Relaxed crystal structures

Ag16Sn7WTe16Se8 (Pm), relaxed in r2SCAN+rVV10:
{"group": "Pm", "cell": {"a": 10.334, "b": 13.323, "c": 10.705, "beta": 92.29}, "sites": [["Ag", "2c", 0, 0.1517, 0], ["Ag", "2c", 0.09, 0.1573, 0.4204], ["Ag", "2c", 0.2593, 0.3434, 0.7438], ["Ag", "2c", 0.3263, 0.3348, 0.1576], ["Ag", "2c", 0.5193, 0.1637, 0.4969], ["Ag", "2c", 0.5874, 0.158, 0.9201], ["Ag", "2c", 0.751, 0.3417, 0.2642], ["Ag", "2c", 0.8399, 0.3469, 0.6597], ["Sn", "1a", 0.2583, 0, 0.7598], ["Sn", "1a", 0.3471, 0, 0.1679], ["Sn", "1a", 0.7584, 0, 0.2588], ["Sn", "1a", 0.8443, 0, 0.6663], ["Sn", "1b", 0.0012, 0.5, 0.0006], ["Sn", "1b", 0.0985, 0.5, 0.3962], ["Sn", "1b", 0.4536, 0.5, 0.5225], ["W", "1b", 0.5997, 0.5, 0.9325], ["Te", "2c", 0.077, 0.3375, 0.5513], ["Te", "2c", 0.1417, 0.3286, 0.9693], ["Te", "2c", 0.3276, 0.1685, 0.3092], ["Te", "2c", 0.4042, 0.1685, 0.7272], ["Te", "2c", 0.5761, 0.3401, 0.0596], ["Te", "2c", 0.6362, 0.3464, 0.4877], ["Te", "2c", 0.8227, 0.1713, 0.804], ["Te", "2c", 0.8993, 0.1705, 0.2326], ["Se", "1a", 0.0751, 0, 0.5726], ["Se", "1a", 0.1635, 0, 0.9851], ["Se", "1a", 0.577, 0, 0.0717], ["Se", "1a", 0.6618, 0, 0.4823], ["Se", "1b", 0.3185, 0.5, 0.2913], ["Se", "1b", 0.4229, 0.5, 0.7929], ["Se", "1b", 0.8022, 0.5, 0.8261], ["Se", "1b", 0.9059, 0.5, 0.2263]]}

Ag16Sn7MoTe16Se8 (Pm), relaxed in r2SCAN+rVV10:
{"group": "Pm", "cell": {"a": 10.492, "b": 13.386, "c": 10.502, "beta": 92.72}, "sites": [["Ag", "2c", 0, 0.1564, 0], ["Ag", "2c", 0.0803, 0.1569, 0.4214], ["Ag", "2c", 0.2542, 0.3479, 0.7516], ["Ag", "2c", 0.333, 0.3424, 0.1724], ["Ag", "2c", 0.5011, 0.1596, 0.4953], ["Ag", "2c", 0.5811, 0.156, 0.9154], ["Ag", "2c", 0.7449, 0.3428, 0.2518], ["Ag", "2c", 0.8333, 0.3483, 0.6713], ["Sn", "1a", 0.2429, 0, 0.7491], ["Sn", "1a", 0.3326, 0, 0.1609], ["Sn", "1a", 0.7425, 0, 0.2505], ["Sn", "1a", 0.8308, 0, 0.6603], ["Sn", "1b", 0.0826, 0.5, 0.4131], ["Sn", "1b", 0.5854, 0.5, 0.9101], ["Sn", "1b", 0.9938, 0.5, 0.004], ["Mo", "1b", 0.4906, 0.5, 0.5137], ["Te", "2c", 0.0203, 0.3325, 0.8603], ["Te", "2c", 0.1912, 0.1684, 0.1881], ["Te", "2c", 0.269, 0.1701, 0.6107], ["Te", "2c", 0.443, 0.3321, 0.9402], ["Te", "2c", 0.5146, 0.3443, 0.3708], ["Te", "2c", 0.6921, 0.1704, 0.6837], ["Te", "2c", 0.7662, 0.169, 0.1097], ["Te", "2c", 0.9391, 0.3319, 0.4367], ["Se", "1a", 0.0158, 0, 0.8454], ["Se", "1a", 0.4274, 0, 0.9339], ["Se", "1a", 0.5159, 0, 0.3469], ["Se", "1a", 0.9277, 0, 0.4343], ["Se", "1b", 0.1786, 0.5, 0.1862], ["Se", "1b", 0.2732, 0.5, 0.592], ["Se", "1b", 0.6699, 0.5, 0.6777], ["Se", "1b", 0.7662, 0.5, 0.0987]]}

Ag2SnTe2Se (Cmc21), relaxed in r2SCANh:
{"group": "Cmc2_1", "cell": {"a": 13.556, "b": 7.69, "c": 7.258}, "sites": [["Ag", "8b", 0.156, 0.1666, 0], ["Sn", "4a", 0, 0.341, 0.4937], ["Te", "8b", 0.1667, 0.1771, 0.3813], ["Se", "4a", 0, 0.3415, 0.8619]]}

Ag16Sn7IrTe16Se8 (Pm), relaxed in r2SCAN+rVV10:
{"group": "Pm", "cell": {"a": 10.375, "b": 13.358, "c": 10.52, "beta": 92.03}, "sites": [["Ag", "2c", 0, 0.1575, 0], ["Ag", "2c", 0.0916, 0.1601, 0.4198], ["Ag", "2c", 0.2617, 0.3488, 0.7631], ["Ag", "2c", 0.3385, 0.3451, 0.1469], ["Ag", "2c", 0.5041, 0.1579, 0.4997], ["Ag", "2c", 0.5816, 0.1643, 0.9175], ["Ag", "2c", 0.7516, 0.3431, 0.2597], ["Ag", "2c", 0.8316, 0.3553, 0.6794], ["Sn", "1a", 0.2461, 0, 0.7538], ["Sn", "1a", 0.3382, 0, 0.1598], ["Sn", "1a", 0.7476, 0, 0.2522], ["Sn", "1a", 0.8369, 0, 0.6593], ["Sn", "1b", 0.083, 0.5, 0.4109], ["Sn", "1b", 0.489, 0.5, 0.4967], ["Sn", "1b", 0.9798, 0.5, 0.0123], ["Ir", "1b", 0.6264, 0.5, 0.9078], ["Te", "2c", 0.0211, 0.3347, 0.8646], ["Te", "2c", 0.1965, 0.1707, 0.1819], ["Te", "2c", 0.2713, 0.1723, 0.6186], ["Te", "2c", 0.4714, 0.3542, 0.9273], ["Te", "2c", 0.5085, 0.3309, 0.3535], ["Te", "2c", 0.6965, 0.1708, 0.6838], ["Te", "2c", 0.7658, 0.1704, 0.1122], ["Te", "2c", 0.9407, 0.331, 0.4448], ["Se", "1a", 0.0161, 0, 0.849], ["Se", "1a", 0.4366, 0, 0.933], ["Se", "1a", 0.5173, 0, 0.3489], ["Se", "1a", 0.937, 0, 0.4324], ["Se", "1b", 0.1787, 0.5, 0.1828], ["Se", "1b", 0.2622, 0.5, 0.5974], ["Se", "1b", 0.663, 0.5, 0.6868], ["Se", "1b", 0.749, 0.5, 0.1075]]}

Ag16Sn7TaTe16Se8 (Pm), relaxed in r2SCAN+rVV10:
{"group": "Pm", "cell": {"a": 10.491, "b": 13.38, "c": 10.568, "beta": 92.51}, "sites": [["Ag", "2c", 0, 0.153, 0], ["Ag", "2c", 0.0811, 0.1545, 0.4194], ["Ag", "2c", 0.2522, 0.3438, 0.7452], ["Ag", "2c", 0.3229, 0.3424, 0.161], ["Ag", "2c", 0.5058, 0.1592, 0.4964], ["Ag", "2c", 0.5789, 0.1582, 0.9192], ["Ag", "2c", 0.7469, 0.3442, 0.2508], ["Ag", "2c", 0.8403, 0.342, 0.6714], ["Sn", "1a", 0.2514, 0, 0.7576], ["Sn", "1a", 0.3412, 0, 0.1695], ["Sn", "1a", 0.7515, 0, 0.2577], ["Sn", "1a", 0.8382, 0, 0.6674], ["Sn", "1b", 0.4975, 0.5, 0.5006], ["Sn", "1b", 0.5864, 0.5, 0.9166], ["Sn", "1b", 0.9962, 0.5, 0.0047], ["Ta", "1b", 0.0862, 0.5, 0.4037], ["Te", "2c", 0.0691, 0.3408, 0.5456], ["Te", "2c", 0.1359, 0.3306, 0.9729], ["Te", "2c", 0.3156, 0.1693, 0.3094], ["Te", "2c", 0.392, 0.1687, 0.7282], ["Te", "2c", 0.5618, 0.3328, 0.0612], ["Te", "2c", 0.6485, 0.3324, 0.486], ["Te", "2c", 0.8138, 0.1678, 0.8097], ["Te", "2c", 0.8924, 0.1692, 0.232], ["Se", "1a", 0.0663, 0, 0.5744], ["Se", "1a", 0.1585, 0, 0.9847], ["Se", "1a", 0.5675, 0, 0.0725], ["Se", "1a", 0.6552, 0, 0.483], ["Se", "1b", 0.2952, 0.5, 0.3151], ["Se", "1b", 0.4077, 0.5, 0.7331], ["Se", "1b", 0.814, 0.5, 0.8202], ["Se", "1b", 0.9099, 0.5, 0.2392]]}

Ag16PtSn7Te16Se8 (Pm), relaxed in r2SCAN+rVV10:
{"group": "Pm", "cell": {"a": 10.314, "b": 13.337, "c": 10.584, "beta": 91.64}, "sites": [["Ag", "2c", 0, 0.1403, 0], ["Ag", "2c", 0.0829, 0.1571, 0.4239], ["Ag", "2c", 0.2521, 0.336, 0.7669], ["Ag", "2c", 0.3281, 0.3436, 0.1813], ["Ag", "2c", 0.4894, 0.1551, 0.5389], ["Ag", "2c", 0.5664, 0.1528, 0.9255], ["Ag", "2c", 0.7435, 0.3389, 0.2676], ["Ag", "2c", 0.8331, 0.3414, 0.6846], ["Pt", "1a", 0.1936, 0, 0.781], ["Sn", "1a", 0.3511, 0, 0.1898], ["Sn", "1a", 0.7529, 0, 0.2754], ["Sn", "1a", 0.8498, 0, 0.6706], ["Sn", "1b", 0.0855, 0.5, 0.4321], ["Sn", "1b", 0.4953, 0.5, 0.524], ["Sn", "1b", 0.5888, 0.5, 0.9292], ["Sn", "1b", 0.9966, 0.5, 0.0245], ["Te", "2c", 0.069, 0.3294, 0.5721], ["Te", "2c", 0.1353, 0.3279, 0.9996], ["Te", "2c", 0.327, 0.1703, 0.3273], ["Te", "2c", 0.3617, 0.145, 0.7598], ["Te", "2c", 0.5654, 0.3294, 0.0678], ["Te", "2c", 0.6365, 0.3279, 0.5039], ["Te", "2c", 0.8088, 0.1647, 0.8197], ["Te", "2c", 0.8959, 0.1688, 0.2371], ["Se", "1a", 0.0797, 0, 0.5749], ["Se", "1a", 0.1746, 0, 0.0066], ["Se", "1a", 0.5774, 0, 0.0871], ["Se", "1a", 0.6522, 0, 0.5004], ["Se", "1b", 0.3169, 0.5, 0.335], ["Se", "1b", 0.3979, 0.5, 0.7512], ["Se", "1b", 0.8197, 0.5, 0.8337], ["Se", "1b", 0.8971, 0.5, 0.2522]]}

Ag16PdSn7Te16Se8 (Pm), relaxed in r2SCAN+rVV10:
{"group": "Pm", "cell": {"a": 10.341, "b": 13.285, "c": 10.604, "beta": 91.82}, "sites": [["Ag", "2c", 0, 0.1408, 0], ["Ag", "2c", 0.0777, 0.1558, 0.421], ["Ag", "2c", 0.2558, 0.3317, 0.7607], ["Ag", "2c", 0.3249, 0.3436, 0.1769], ["Ag", "2c", 0.4888, 0.1563, 0.531], ["Ag", "2c", 0.5695, 0.1527, 0.9237], ["Ag", "2c", 0.7416, 0.3412, 0.2626], ["Ag", "2c", 0.8321, 0.3412, 0.6811], ["Pd", "1a", 0.198, 0, 0.7752], ["Sn", "1a", 0.3446, 0, 0.1865], ["Sn", "1a", 0.7505, 0, 0.2716], ["Sn", "1a", 0.8469, 0, 0.6669], ["Sn", "1b", 0.0847, 0.5, 0.4296], ["Sn", "1b", 0.4942, 0.5, 0.5201], ["Sn", "1b", 0.5862, 0.5, 0.9255], ["Sn", "1b", 0.9969, 0.5, 0.0188], ["Te", "2c", 0.0676, 0.3288, 0.5697], ["Te", "2c", 0.1356, 0.3275, 0.992], ["Te", "2c", 0.321, 0.1709, 0.3245], ["Te", "2c", 0.3695, 0.1431, 0.7542], ["Te", "2c", 0.562, 0.3295, 0.0654], ["Te", "2c", 0.6372, 0.3283, 0.499], ["Te", "2c", 0.8097, 0.1648, 0.8178], ["Te", "2c", 0.8927, 0.1698, 0.2335], ["Se", "1a", 0.0733, 0, 0.5719], ["Se", "1a", 0.1736, 0, 0.0017], ["Se", "1a", 0.5724, 0, 0.0862], ["Se", "1a", 0.6503, 0, 0.4956], ["Se", "1b", 0.3149, 0.5, 0.332], ["Se", "1b", 0.3962, 0.5, 0.7463], ["Se", "1b", 0.8167, 0.5, 0.8308], ["Se", "1b", 0.8991, 0.5, 0.2469]]}

Ag16HfSn7Te16Se8 (Pm), relaxed in r2SCAN+rVV10:
{"group": "Pm", "cell": {"a": 10.519, "b": 13.408, "c": 10.522, "beta": 92.62}, "sites": [["Ag", "2c", 0, 0.1515, 0], ["Ag", "2c", 0.0774, 0.1558, 0.4201], ["Ag", "2c", 0.2545, 0.3424, 0.7552], ["Ag", "2c", 0.3291, 0.3439, 0.1749], ["Ag", "2c", 0.5005, 0.1587, 0.5127], ["Ag", "2c", 0.5794, 0.1576, 0.9236], ["Ag", "2c", 0.7496, 0.3449, 0.2557], ["Ag", "2c", 0.8341, 0.3455, 0.6757], ["Hf", "1a", 0.2275, 0, 0.7695], ["Sn", "1a", 0.344, 0, 0.1854], ["Sn", "1a", 0.7486, 0, 0.2618], ["Sn", "1a", 0.8337, 0, 0.6706], ["Sn", "1b", 0.0013, 0.5, 0.0149], ["Sn", "1b", 0.0905, 0.5, 0.4255], ["Sn", "1b", 0.5009, 0.5, 0.5143], ["Sn", "1b", 0.5892, 0.5, 0.9244], ["Te", "2c", 0.0663, 0.3308, 0.5651], ["Te", "2c", 0.1396, 0.3304, 0.9872], ["Te", "2c", 0.3144, 0.1702, 0.3202], ["Te", "2c", 0.3804, 0.1589, 0.7425], ["Te", "2c", 0.5625, 0.3318, 0.0652], ["Te", "2c", 0.6424, 0.332, 0.4897], ["Te", "2c", 0.8116, 0.1682, 0.8129], ["Te", "2c", 0.8886, 0.1685, 0.2332], ["Se", "1a", 0.0617, 0, 0.5787], ["Se", "1a", 0.1616, 0, 0.0007], ["Se", "1a", 0.5647, 0, 0.0789], ["Se", "1a", 0.6504, 0, 0.488], ["Se", "1b", 0.3166, 0.5, 0.3294], ["Se", "1b", 0.4052, 0.5, 0.7404], ["Se", "1b", 0.8167, 0.5, 0.8311], ["Se", "1b", 0.9057, 0.5, 0.2414]]}

Ag15AuSn8Te16Se8 (P1), relaxed in r2SCAN+rVV10:
{"group": "P1", "cell": {"a": 10.516, "b": 13.429, "c": 10.528, "alpha": 90.12, "beta": 92.93, "gamma": 89.98}, "sites": [["Au", "1a", 0.8105, 0.68, 0.1749], ["Ag", "1a", 0.1642, 0.8429, 0.3336], ["Ag", "1a", 0.0856, 0.8435, 0.9121], ["Ag", "1a", 0.9242, 0.6542, 0.5886], ["Ag", "1a", 0.584, 0.1568, 0.4175], ["Ag", "1a", 0.9142, 0.3438, 0.582], ["Ag", "1a", 0.8418, 0.3536, 0.1649], ["Ag", "1a", 0.6655, 0.1562, 0.834], ["Ag", "1a", 0.337, 0.6555, 0.6659], ["Ag", "1a", 0.6651, 0.8456, 0.8327], ["Ag", "1a", 0.5844, 0.844, 0.4143], ["Ag", "1a", 0.4149, 0.6551, 0.0845], ["Ag", "1a", 0.0827, 0.1561, 0.9164], ["Ag", "1a", 0.4179, 0.3419, 0.0831], ["Ag", "1a", 0.3313, 0.3462, 0.6679], ["Ag", "1a", 0.1653, 0.1563, 0.3345], ["Sn", "1a", 0.9233, 0.0001, 0.5821], ["Sn", "1a", 0.8334, 0.0028, 0.173], ["Sn", "1a", 0.6747, 0.4985, 0.8343], ["Sn", "1a", 0.5817, 0.4988, 0.4221], ["Sn", "1a", 0.4232, -0.0005, 0.0833], ["Sn", "1a", 0.3326, 0.0012, 0.673], ["Sn", "1a", 0.171, 0.4997, 0.3295], ["Sn", "1a", 0.0819, 0.501, 0.9276], ["Te", "1a", 0.6464, 0.6694, 0.9717], ["Te", "1a", 0.974, 0.8336, 0.1444], ["Te", "1a", 0.897, 0.8319, 0.7223], ["Te", "1a", 0.7259, 0.6681, 0.4068], ["Te", "1a", 0.3978, 0.1674, 0.2243], ["Te", "1a", 0.724, 0.3318, 0.3939], ["Te", "1a", 0.6515, 0.3313, 0.9761], ["Te", "1a", 0.4721, 0.1702, 0.6488], ["Te", "1a", 0.1518, 0.6677, 0.4728], ["Te", "1a", 0.4731, 0.833, 0.6466], ["Te", "1a", 0.3971, 0.8313, 0.2232], ["Te", "1a", 0.2241, 0.6677, 0.8963], ["Te", "1a", 0.8976, 0.1683, 0.7227], ["Te", "1a", 0.222, 0.3324, 0.9004], ["Te", "1a", 0.1475, 0.3328, 0.473], ["Te", "1a", 0.9729, 0.1716, 0.1485], ["Se", "1a", 0.7376, 0.0003, 0.3987], ["Se", "1a", 0.1493, -0.0002, 0.4868], ["Se", "1a", 0.4896, 0.4993, 0.6502], ["Se", "1a", 0.9007, 0.4983, 0.7396], ["Se", "1a", 0.2376, 0.0006, 0.8993], ["Se", "1a", 0.6495, 0.0004, 0.988], ["Se", "1a", 0.9829, 0.5151, 0.1507], ["Se", "1a", 0.3987, 0.4987, 0.2361]]}

Ag16Sn7MoTe16Se8 (Pm), no spin, relaxed in r2SCAN+rVV10:
{"group": "Pm", "cell": {"a": 10.376, "b": 13.347, "c": 10.644, "beta": 92.67}, "sites": [["Ag", "2c", 0, 0.1535, 0], ["Ag", "2c", 0.084, 0.1576, 0.4193], ["Ag", "2c", 0.2539, 0.3452, 0.7494], ["Ag", "2c", 0.329, 0.3378, 0.1635], ["Ag", "2c", 0.5118, 0.1616, 0.4993], ["Ag", "2c", 0.584, 0.1577, 0.92], ["Ag", "2c", 0.7458, 0.3439, 0.2566], ["Ag", "2c", 0.8382, 0.3468, 0.6637], ["Sn", "1a", 0.2543, 0, 0.7588], ["Sn", "1a", 0.3434, 0, 0.1678], ["Sn", "1a", 0.754, 0, 0.2585], ["Sn", "1a", 0.8411, 0, 0.6669], ["Sn", "1b", -0.0058, 0.5, -0.0024], ["Sn", "1b", 0.0928, 0.5, 0.402], ["Sn", "1b", 0.4708, 0.5, 0.5212], ["Mo", "1b", 0.5923, 0.5, 0.9267], ["Te", "2c", 0.0732, 0.3361, 0.5544], ["Te", "2c", 0.1405, 0.3302, 0.9763], ["Te", "2c", 0.3212, 0.1681, 0.3097], ["Te", "2c", 0.3973, 0.1692, 0.7289], ["Te", "2c", 0.5691, 0.3394, 0.0537], ["Te", "2c", 0.6382, 0.341, 0.4851], ["Te", "2c", 0.8185, 0.1704, 0.8055], ["Te", "2c", 0.8928, 0.1709, 0.231], ["Se", "1a", 0.0701, 0, 0.5717], ["Se", "1a", 0.1592, 0, 0.9842], ["Se", "1a", 0.5716, 0, 0.0716], ["Se", "1a", 0.6577, 0, 0.4826], ["Se", "1b", 0.3162, 0.5, 0.303], ["Se", "1b", 0.4191, 0.5, 0.7756], ["Se", "1b", 0.7956, 0.5, 0.8236], ["Se", "1b", 0.9036, 0.5, 0.2271]]}
